Relaxed structures: amorphous Ta50Hf22Ti18Y10 oxide

A learned potential made each cell by melting and quenching, and DFT then relaxed it at 0 K.

A cell of the glass, with its volume free (Hf7O68Ta15Ti6Y3), relaxed in r2SCAN+rVV10:
99
Lattice="10.8911 0 0 0 10.8911 0 0 0 10.8911" pbc="T T T"
Hf 5.309 9.963 0.021
O 8.896 0.789 0.284
O 2.483 3.553 0.328
O 5.617 7.969 0.298
Hf 7.735 7.558 0.375
O 7.487 3.4 0.503
Ta 4.185 2.671 0.615
Ta 9.13 2.671 0.556
Ta 0.732 4.33 0.85
Hf 4.723 6.205 0.916
Ti 1.605 0.99 1.001
Y 1.859 8.297 1.016
O 5.395 1.096 1.066
O 0.402 2.324 1.342
O 9.834 4.449 1.43
O 6.741 6.086 1.387
O 3.836 9.528 1.403
O 4.83 4.224 1.514
O 1.413 5.83 1.775
O 8.76 8.029 1.897
O 6.241 9.826 2.09
O 1.452 10.392 2.081
O 2.95 1.898 2.386
Y 7.08 4.261 2.533
O 8.778 2.405 2.558
O 3.779 7.077 2.608
Ta 6.069 0.826 2.92
Ta 4.6 8.825 3.074
O 1.103 7.949 3.151
O 5.906 2.584 3.293
Y 8.033 9.089 3.576
O 10.192 10.565 3.563
O 2.566 4.309 3.744
O 7.718 0.441 3.842
Ta 1.736 6.093 3.756
O 0.361 2.256 3.913
Ta 1.064 9.764 3.895
O 4.743 10.852 3.896
Ta 9.512 1.458 4.048
O 6.056 8.194 4.022
Ta 2.283 2.438 4.091
O 0.11 5.353 4.238
O 3.095 9.134 4.279
O 6.692 4.9 4.628
O 1.91 0.387 4.765
O 3.65 1.944 5.364
O 9.119 2.903 5.389
O 2.04 6.761 5.485
O 0.411 9.067 5.563
Hf 3.76 10.566 5.728
O 8.34 9.037 5.81
O 9.657 0.566 5.925
O 1.55 3.262 5.998
Hf 10.553 4.392 5.955
Ta 7.102 5.395 6.318
O 8.931 5.501 6.323
O 5.662 10.223 6.284
O 6.566 7.147 6.532
Ti 1.658 8.058 6.8
O 7.065 1.722 6.894
O 3.254 8.882 6.874
Hf 9.867 9.673 7.049
Ta 6.727 8.941 7.085
Ta 8.931 1.838 7.24
Ta 2.906 2.495 7.192
O 4.745 2.888 7.446
O 4.286 6.083 7.419
O 3.336 0.595 7.552
O 10.265 3.112 7.614
O 10.447 7.802 7.569
O 0.323 5.278 7.688
O 6.574 4.38 7.851
O 0.996 9.935 7.898
O 8.135 9.461 8.274
O 9.577 0.411 8.393
O 2.724 4.065 8.368
Ti 4.667 4.68 8.38
O 1.913 7.251 8.402
O 1.522 1.915 8.5
Ti 6.28 2.187 8.532
O 5.612 8.603 8.605
Ti 0.77 3.811 8.773
Hf 3.901 7.517 8.921
O 8.077 2.231 9.089
Ta 2.09 10.874 9.077
Ta 10.735 6.864 9.192
O 6.196 0.502 9.387
Ti 8.086 0.072 9.699
O 3.394 9.564 9.671
O 4.945 5.761 9.805
O 8.963 6.712 9.85
O 5.068 3.002 9.892
O 10.508 3.242 10.132
O 0.794 5.331 10.087
O 0.327 8.132 10.406
O 0.835 0.063 10.5
O 3.111 1.088 10.691
O 7.419 9.572 10.682
O 3.164 7.067 10.777

A cell of the glass, with its volume free (Hf7O66Ta15Ti5Y3), relaxed in r2SCAN+rVV10:
96
Lattice="10.618 0 0 0 10.618 0 0 0 10.618" pbc="T T T"
O 5.332 5.67 0.236
Y 8.698 7.526 0.213
O 4.462 10.211 0.312
O 2.494 5.663 0.484
Ta 6.507 10.399 0.495
Ta 10.121 2.797 0.6
O 4.101 7.657 0.747
O 1.944 10.584 0.833
O 1.638 8.219 1.01
O 9.772 9.301 1.122
O 3.631 3.158 1.235
O 9.978 6.188 1.447
O 7.833 0.698 1.451
O 1.047 3.757 1.63
O 6.396 3.471 1.7
O 7.382 6.041 1.73
O 6.591 8.564 1.7
Ta 5.513 6.891 1.789
Y 3.505 1.161 1.963
Hf 1.336 6.386 1.998
Ta 0.637 9.715 2.041
O 10.459 1.419 2.051
O 5.543 0.254 2.373
O 9.288 3.64 2.359
Ti 8.887 5.477 2.789
O 5.139 5.447 3.106
Hf 8.751 1.043 3.249
O 0.582 8 3.154
O 2.821 6.377 3.341
O 2.602 9.962 3.303
Ta 5.942 3.64 3.444
O 4.912 7.885 3.449
O 2.002 2.103 3.459
Ti 0.489 3.111 3.466
O 0.297 5.231 3.65
Ta 6.02 9.547 3.568
O 4.538 2.385 3.747
O 10.262 10.271 3.743
O 8.835 6.921 4.035
O 7.751 10.022 4.038
O 7.221 2.264 4.234
O 7.494 4.722 4.227
O 9.665 2.381 4.566
Ta 4.014 6.309 4.785
Hf 10.113 8.512 4.781
O 4.956 10.16 4.937
Ta 2.978 9.751 5.086
Hf 3.089 2.722 5.17
O 1.27 3.58 5.268
O 4.569 4.412 5.296
Ti 0.645 5.365 5.469
O 5.906 6.858 5.528
O 1.312 9.101 5.695
O 2.763 0.82 5.805
Ta 8.136 3.272 5.782
O 2.472 5.841 5.829
O 9.4 4.819 5.9
Hf 7.868 6.361 5.854
O 3.807 8.085 5.997
O 8.539 8.372 6.041
O 0.098 6.975 6.152
O 6.371 2.277 6.723
O 7.02 4.626 6.708
O 9.087 2.569 7.233
O 3.592 2.803 7.154
O 6.354 9.599 7.2
Ta 5.377 7.884 7.335
O 1.06 1.698 7.549
Hf 5.075 4.134 7.477
O 10.195 10.001 7.5
O 7.151 7.239 7.712
O 4.708 6.1 7.847
Y 0.968 8.245 7.831
O 4.39 0.378 7.866
Ta 6.186 0.823 7.897
Hf 8.35 9.015 7.952
O 8.103 0.446 8.093
Ti 2.753 1.231 8.131
Ta 10.009 1.172 8.158
O 2.194 9.978 8.82
O 9.712 7.899 8.939
O 4.597 8.299 8.999
O 6.022 3.607 9.129
O 3.48 4.565 9.131
O 2.354 7.43 9.3
O 2.805 1.996 9.704
Ti 3.815 6.367 9.685
O 6.244 1.094 9.791
O 7.885 5.752 9.781
O 0.596 3.595 9.876
O 7.398 9.197 9.923
O 10.132 1.213 10.015
Ta 2.954 9.148 10.393
O 8.442 3.237 10.549
Ta 6.93 4.417 10.522
Ta 2.451 3.763 10.581

A cell of the glass, with its volume free (Hf6O66Ta15Ti6Y3), relaxed in r2SCAN+rVV10:
96
Lattice="10.7093 0 0 0 10.7093 0 0 0 10.7093" pbc="T T T"
O 0.492 5.001 0.091
Hf 5.492 4.983 0.41
Ta 6.969 10.391 0.456
O 4.919 2.893 0.574
O 8.938 2.923 0.84
O 1.411 7.531 0.847
Y 0.57 2.997 0.986
Ta 7.544 7.285 1.02
Ta 10.429 9.658 1.036
O 9.597 7.913 1.136
O 8.88 10.652 1.133
O 0.969 0.572 1.209
Ta 3.207 7.356 1.227
O 3.696 5.401 1.355
O 5.696 6.961 1.423
O 7.274 5.047 1.476
O 3.729 9.118 1.676
O 5.68 0.316 1.761
O 7.228 9.047 2.119
Ti 5.042 2.133 2.391
Ta 8.157 3.691 2.386
O 3.332 1.029 2.504
O 1.804 4.188 2.607
O 6.9 2.369 2.651
O 9.99 4.188 2.727
O 0.566 9.407 2.761
Ti 4.439 10.161 2.999
Ta 1.571 0.275 3.127
O 8.204 7.086 3.13
O 0.773 2.027 3.236
O 4.58 3.647 3.246
Ti 3.338 5.053 3.239
O 3.051 6.955 3.226
Ti 7.182 8.72 3.907
Ta 0.585 3.717 4.148
O 7.384 4.734 4.136
O 5.366 8.908 4.118
O 5.176 1.064 4.165
O 2.939 9.861 4.211
O 4.804 5.797 4.732
O 2.228 4.797 4.831
Ta 8.574 6.177 4.76
O 0.726 0.137 4.906
O 9.58 2.687 4.901
O 10.171 5.186 4.933
O 8.106 9.848 5
Y 3.784 7.712 5.259
O 7.151 7.471 5.457
O 2.896 1.731 5.586
Ta 5.98 4.661 5.726
O 6.412 2.796 5.848
O 9.629 7.451 5.846
Ta 4.765 1.722 5.888
Y 9.633 0.706 5.965
O 0.852 3.347 6.18
O 4.245 3.736 6.227
O 4.414 10.536 6.332
Hf 2.222 10.644 6.291
O 8.022 5.1 6.455
O 1.85 8.493 6.457
Hf 9.653 3.819 6.704
Ta 2.412 4.467 6.773
Ta 8.005 8.768 6.86
O 0.801 5.767 7.02
O 3.301 6.103 7.217
Ta 0.333 7.595 7.164
O 9.729 9.426 7.256
O 0.765 0.72 7.421
O 5.873 5.529 7.416
O 8.885 2.126 7.483
O 6.757 9.998 7.542
O 4.736 8.202 7.685
O 4.866 1.608 8.128
O 8.055 7.412 8.063
O 2.568 3.258 8.21
Ta 4.856 10.036 8.253
O 2.929 10.398 8.401
O 9.344 4.383 8.616
Ti 4.536 6.556 8.617
Hf 7.655 5.529 8.658
O 0.18 7.352 8.985
Hf 1.233 0.655 9.361
Ta 4.014 2.738 9.449
Hf 8.598 2.578 9.511
O 4.279 4.636 9.455
O 6.956 3.88 9.688
O 10.577 2.038 9.772
O 6.123 6.391 9.768
O 7.429 1.016 9.965
O 3.657 7.233 10.048
O 0.293 9.746 9.952
O 5.308 10.142 10.032
O 2.607 1.92 10.348
O 8.649 6.242 10.429
O 7.393 8.68 10.431
Ti 10.583 6.597 10.65

A cell of the glass, with its volume free (Hf7O66Ta15Ti5Y3), relaxed in r2SCAN+rVV10:
96
Lattice="10.9673 0 0 0 10.9673 0 0 0 10.9673" pbc="T T T"
O 7.755 6.989 0.02
Hf 7.76 0.005 0.26
O 5.995 0.981 0.433
O 8.849 1.658 0.37
O 0.78 0.606 0.469
O 9.843 5.189 0.539
O 10.576 7.733 0.548
O 4.167 4.123 0.587
Y 1.043 9.292 0.786
O 2.737 7.982 0.86
Ti 2.569 1.196 1.132
Hf 5.86 2.919 1.167
Ta 4.385 7.551 1.365
Ta 0.253 4.145 1.515
O 8.776 9.932 1.638
O 1.813 2.903 1.701
O 7.775 3.629 1.701
O 2.788 10.57 1.933
O 4.054 2.017 2
O 1.624 5.315 2.078
Ta 3.334 4.257 2.309
O 5.089 9.051 2.262
O 4.055 6.102 2.444
O 10.151 3.604 2.898
O 5.239 3.93 2.938
O 0.242 9.227 2.981
O 6.649 1.751 3.069
O 9.445 1.023 3.311
Ta 8.437 2.588 3.273
Ta 9.609 10.092 3.283
Ta 3.966 9.993 3.561
Hf 4.847 2.206 4.021
O 3.519 0.721 4.245
O 3.093 3.477 4.159
O 2.894 8.7 4.195
O 8.47 9.01 4.226
O 5.415 10.008 4.841
O 8.31 2.941 5.045
O 3.807 5.872 5.193
Y 1.002 8.69 5.221
O 0.085 10.699 5.193
O 10.267 7.139 5.341
O 6.541 7.765 5.817
Ti 8.57 7.894 5.753
O 5.373 2.405 5.909
Hf 2.834 4.22 6.031
O 6.635 5.24 5.982
O 0.062 2.288 6.054
O 1.131 4.995 6.411
Ta 5.132 6.334 6.39
Ti 5.553 9.324 6.512
Ta 0.852 0.667 6.65
O 9.231 9.246 6.728
O 7.818 0.71 6.825
O 2.588 2.197 6.853
Hf 9.217 2.376 6.874
O 9.505 4.438 6.92
O 4.25 8.108 6.896
Ti 10.847 6.193 6.991
O 1.985 10.088 6.956
O 1.232 7.556 7.055
O 8.705 6.741 7.202
Ti 6.191 1.66 7.281
O 4.267 4.801 7.375
Ta 7.81 5.059 7.525
O 5.226 10.947 7.465
O 10.173 0.461 7.712
O 7.297 3.174 7.665
O 6.845 9.091 8.005
Ta 8.561 10.222 8.216
O 6.167 6.369 8.357
Ta 2.467 8.437 8.428
O 4.888 2.034 8.724
O 1.182 1.294 8.811
Ta 2.942 2.171 8.753
O 10.761 6.365 8.851
O 9.437 2.552 8.985
O 3.037 6.809 9.072
O 7.217 0.375 9.212
O 3.916 9.483 9.246
O 2.609 3.815 9.325
O 8.453 5.203 9.342
O 8.697 8.413 9.307
Hf 5.119 0.002 9.624
Y 4.427 5.181 9.572
O 1.201 9.065 9.574
Ta 6.752 7.841 9.665
Ta 10.584 1.318 10.013
O 9.514 10.63 9.961
Ta 9.626 6.822 10.297
O 3.335 1.019 10.401
O 6.553 3.701 10.421
O 6.298 9.447 10.626
Hf 8.543 3.67 10.66
O 5.224 6.979 10.732
O 10.906 3.028 10.929

A cell of the glass, with its volume free (Hf7O66Ta15Ti5Y3), relaxed in r2SCAN+rVV10:
96
Lattice="10.6888 0 0 0 10.6888 0 0 0 10.6888" pbc="T T T"
O 1.538 1.128 0.083
O 9.494 4.198 0.126
O 10.679 9.866 0.397
O 8.177 0.094 0.502
O 3.442 6.611 0.485
O 1.432 4.005 0.564
Ta 2.824 2.725 0.689
Y 5.68 7.016 0.683
O 5.441 0.488 0.79
O 0.494 6.345 0.94
O 3.911 4.222 1.137
O 9.98 1.986 1.286
O 8.759 8.061 1.578
O 7.255 2.849 1.766
Hf 2.35 5.587 1.803
Ta 8.963 3.508 2.002
O 2.818 9.869 2.015
Hf 0.402 0.43 2.082
O 3.909 1.948 2.187
Ti 4.571 10.322 2.157
O 5.247 8.644 2.257
O 1.545 2.132 2.426
O 8.765 5.367 2.354
Ta 9.878 6.951 2.616
O 5.565 5.96 2.656
O 0.492 8.502 2.727
Y 5.399 3.774 2.849
O 2.91 7.16 3.12
O 0.579 5.548 3.274
O 9.597 0.413 3.426
O 2.991 4.4 3.478
O 9.741 3.146 3.704
Ta 2.09 8.839 3.654
O 1.597 0.144 3.841
O 4.507 0.401 3.845
Ta 2.79 1.715 3.867
Hf 4.988 7.359 3.959
O 9.239 7.416 4.271
O 6.892 3.829 4.585
Ti 0.268 4.305 4.582
O 6.588 8.318 4.604
O 4.34 2.771 4.749
O 3.739 8.835 4.834
O 6.955 0.947 4.86
Ta 8.921 0.871 5.121
O 1.577 2.928 5.078
Ta 3.215 4.566 5.41
O 4.524 5.854 5.36
O 1.303 8.68 5.414
Ta 5.257 1.062 5.668
O 9.747 4.809 5.748
O 3.091 0.794 5.787
O 1.632 5.607 5.765
Ta 7.977 7.858 5.775
O 7.534 6.069 5.904
O 8.49 9.915 6.015
Ta 7.869 4.196 6.06
O 10.551 0.57 6.187
O 8.701 2.44 6.213
Ti 3.33 9.637 6.559
O 5.064 10.095 6.732
Hf 0.961 7.308 6.824
O 9.734 7.915 6.814
O 3.211 3.583 7.049
O 5.483 2.166 7.095
Y 1.53 1.928 7.22
O 2.895 7.97 7.339
O 6.952 8.087 7.394
Ti 9.885 9.884 7.438
O 6.84 4.218 7.762
O 2.607 0.053 8.131
O 0.641 8.982 8.22
Hf 4.732 3.546 8.455
O 9.16 5.182 8.571
O 0.006 0.698 8.691
O 0.615 3.391 8.656
O 1.315 6.269 8.694
Ti 6.371 9.055 8.737
O 4.372 5.436 8.788
O 8.657 9.68 8.757
O 6.348 0.258 8.954
Hf 3.276 7.027 9.202
O 4.894 8.198 9.319
Ta 7.768 4.222 9.493
O 8.425 2.294 9.587
O 3.463 2.505 9.625
Ta 1.496 10.147 9.579
Ta 10.559 5.758 9.85
O 9.704 7.385 9.843
O 6.093 2.992 9.937
Hf 10.454 2.269 9.958
O 2.436 8.733 10.137
O 7.087 8.429 10.346
Ta 6.825 1.214 10.427
O 7.008 5.444 10.595
Ta 8.913 9.065 10.63

A cell of the glass, with its volume free (Hf6O66Ta15Ti6Y3), relaxed in r2SCAN+rVV10:
96
Lattice="10.7843 0 0 0 10.7843 0 0 0 10.7843" pbc="T T T"
Ti 0.477 3.991 0.06
O 2.38 4.04 0.131
Ta 3.186 8.085 0.099
O 1.518 8.797 0.561
O 8.668 5.225 0.694
O 6.263 10.005 0.687
O 2.741 0.903 0.766
O 10.647 2.501 1.04
Hf 3.771 4.952 1.296
Ta 10.775 9.592 1.455
O 7.623 1.902 1.578
Ti 6.915 5.81 1.638
O 9.993 7.859 1.614
O 3.801 9.385 1.564
O 3.339 6.904 1.701
O 6.193 7.508 1.71
O 9.227 10.657 1.728
O 0.377 4.694 1.924
Ti 9.859 6.083 1.978
O 5.575 4.755 2.153
Ta 5.693 9.269 2.286
Hf 2.899 0.245 2.626
O 8.196 6.03 2.948
O 1.04 10.153 2.946
Ta 8.005 0.909 3.033
Hf 0.069 2.987 3.022
O 4.907 0.369 3.123
O 3.011 4.947 3.107
O 1.872 1.968 3.151
O 7.192 9.97 3.243
O 9.027 3.599 3.623
Ti 3.228 6.695 3.609
O 9.795 1.147 3.839
O 4.52 8.421 3.817
O 10.391 6.011 3.973
O 1.726 7.421 4.178
O 9.983 8.843 4.266
O 6.846 1.614 4.43
O 3.128 0.57 4.837
O 0.932 3.654 4.755
O 4.139 2.867 4.865
Ta 8.87 4.976 4.922
Ta 5.114 1.041 5.003
O 4.282 6.355 5.065
Ta 10.538 10.535 5.068
Ta 2.247 2.364 5.167
Ta 0.116 7.458 5.222
O 7.107 5.265 5.463
O 6.841 7.967 5.544
Ta 5.021 8.186 5.685
O 5.358 10.196 5.837
O 0.754 1.205 5.879
Y 5.141 4.556 5.961
O 9.227 6.755 6.024
O 0.898 9.262 6.052
O 9.201 10.495 6.298
O 9.409 4.003 6.401
O 5.554 2.312 6.891
O 0.932 6.922 6.942
O 3.497 8.563 6.873
O 2.297 2.935 6.998
O 5.443 6.824 7.211
Hf 7.529 6.962 7.201
Y 10.759 2.75 7.527
Ti 1.934 8.755 7.643
O 3.903 5.007 7.754
O 7.724 8.931 7.811
O 6.886 4.956 8.067
Ta 9.291 9.939 8.256
O 9.733 1.005 8.454
O 10.511 8.54 8.543
O 1.025 4.739 8.619
O 2 10.278 8.602
Ta 5.594 2.07 8.737
O 9.122 6.087 8.682
O 6.096 0.311 8.779
Hf 2.878 3.588 8.871
Ta 0.32 6.508 8.859
Ta 5.266 5.802 8.979
O 3.72 1.7 9.072
O 2.028 7.514 9.203
O 6.553 7.321 9.263
O 1.201 2.344 9.463
O 7.313 2.773 9.512
O 4.832 3.82 9.628
Ta 8.098 4.612 9.63
Hf 6.439 9.313 9.611
O 9.723 3.559 9.667
O 4.407 8.935 9.787
O 8.404 10.078 9.93
Ti 1.869 0.717 9.994
O 3.995 6.253 10.345
O 6.514 5.284 10.561
O 0.222 0.028 10.702
Y 9.06 1.382 10.658
O 0.208 6 10.688
